Relaxed structures from a DFT study of gaseous AlMeBr2; name: dibromo(methyl)aluminium

They can include metastable forms and fragments. An ion may have rearranged or come apart. Learned potentials proposed many of the starting structures.

The neutral form of AlMeBr2 (1 Al, 2 Br, 1 C and 3 H atoms, singlet), relaxed in ωB97X-D3(BJ):
7
pbc="F F F"
Al -0.096 -0.169 -0.91
C 0.078 0.186 0.977
H 1.131 0.118 1.269
H -0.273 1.19 1.23
H -0.473 -0.546 1.573
Br -0.15 -2.259 -1.717
Br -0.216 1.48 -2.423

The cation of AlMeBr2 (1 Al, 2 Br, 1 C and 3 H atoms, charge +1, doublet), relaxed in ωB97X-D3(BJ):
7
pbc="F F F"
Al -0.071 -0.146 -0.726
C 0.117 0.211 1.132
H 1.078 0.696 1.328
H -0.68 0.882 1.464
H 0.061 -0.715 1.709
Br -0.687 -1.827 -2.156
Br 0.182 0.898 -2.751

The anion of AlMeBr2 (1 Al, 2 Br, 1 C and 3 H atoms, charge -1, doublet), relaxed in ωB97X-D3(BJ):
7
pbc="F F F"
Al -0.809 -0.152 -0.816
C 0.069 0.184 0.936
H 1.158 0.146 0.809
H -0.193 1.171 1.333
H -0.215 -0.572 1.676
Br -0.036 -2.269 -1.607
Br 0.026 1.492 -2.333
